Relaxed structures: P-4m2 AlGaAs2(001) [zincblende (100)] on P42/mnm TiO2(100)

6 cells of AlGaAs2(001) on 7 of TiO2(100), with [1-10] along [01-1]; the film is strained by +2.8% and −3.5% in the plane and +0.5% along its normal. The learned potential PET-MAD placed the film on the substrate, for up to three pairs of terminations. DFT then relaxed up to 6 Å on each side of the interface, with the rest of the substrate held and the rest of the film rigid, and the same atoms of each slab alone.

The strained slab of P-4m2 AlGaAs2(001) [zincblende (100)] alone (24 Al, 48 As and 24 Ga atoms), relaxed in r2SCAN+rVV10:
96
Lattice="2.9574 4.5875 0 -14.787 9.175 0 0 0 33.6" pbc="T T F"
Ga -1.234 4.664 6.619
Ga -6.165 7.722 6.619
Ga -11.094 10.78 6.618
As -0.688 2.456 6.738
As -5.619 5.514 6.74
As -1.776 6.873 6.738
As -10.549 8.572 6.737
As -6.707 9.931 6.739
As -11.636 12.989 6.736
Al 1.232 3.135 8.229
Al -3.697 6.194 8.229
Al -8.629 9.251 8.229
Al -2.711 2.371 8.253
Al -7.641 5.428 8.254
Al -12.571 8.487 8.253
As -3.199 4.29 9.691
As 0.734 5.039 9.691
As -8.13 7.348 9.692
As -4.195 8.097 9.692
As -13.058 10.406 9.691
As -9.124 11.155 9.691
Ga -0.247 0.842 11.096
Ga -5.176 3.9 11.096
Ga -1.232 4.665 11.103
Ga -10.106 6.958 11.096
Ga -6.162 7.723 11.104
Ga -11.091 10.781 11.103
As -0.74 2.753 12.538
As -5.669 5.811 12.538
As -1.726 6.576 12.538
As -10.598 8.87 12.538
As -6.655 9.634 12.538
As -11.584 12.692 12.538
Al -2.712 2.37 13.947
Al 1.231 3.135 13.947
Al -7.641 5.429 13.947
Al -3.698 6.193 13.947
Al -12.57 8.487 13.947
Al -8.627 9.252 13.947
As -3.203 4.282 15.383
As 0.74 5.047 15.383
As -8.132 7.341 15.383
As -4.189 8.105 15.383
As -13.061 10.399 15.383
As -9.118 11.164 15.383
Ga -0.246 0.842 16.798
Ga -5.175 3.9 16.798
Ga -1.232 4.664 16.798
Ga -10.104 6.958 16.798
Ga -6.161 7.723 16.798
Ga -11.09 10.781 16.798
As -0.74 2.753 18.236
As -5.669 5.811 18.236
As -1.726 6.576 18.236
As -10.598 8.87 18.236
As -6.655 9.634 18.236
As -11.584 12.692 18.236
Al -2.712 2.37 19.645
Al 1.231 3.135 19.645
Al -7.641 5.429 19.645
Al -3.698 6.193 19.645
Al -12.57 8.487 19.645
Al -8.627 9.252 19.645
As -3.203 4.282 21.081
As 0.74 5.047 21.081
As -8.132 7.341 21.081
As -4.189 8.105 21.081
As -13.061 10.399 21.081
As -9.118 11.164 21.081
Ga -0.246 0.842 22.497
Ga -5.175 3.9 22.497
Ga -1.232 4.664 22.497
Ga -10.104 6.958 22.497
Ga -6.161 7.723 22.497
Ga -11.09 10.781 22.497
As -0.741 2.747 23.929
As -5.67 5.806 23.929
As -1.72 6.583 23.928
As -10.599 8.864 23.929
As -6.649 9.641 23.928
As -11.578 12.699 23.928
Al 1.235 3.137 25.348
Al -3.694 6.195 25.348
Al -8.623 9.254 25.348
Al -2.709 2.372 25.369
Al -7.638 5.43 25.369
Al -12.568 8.488 25.369
Ga -0.244 0.844 26.917
Ga -5.173 3.902 26.917
As -2.934 4.36 26.872
As 0.474 4.972 26.868
Ga -10.102 6.96 26.917
As -7.863 7.419 26.872
As -4.455 8.03 26.868
As -12.792 10.477 26.872
As -9.384 11.089 26.868
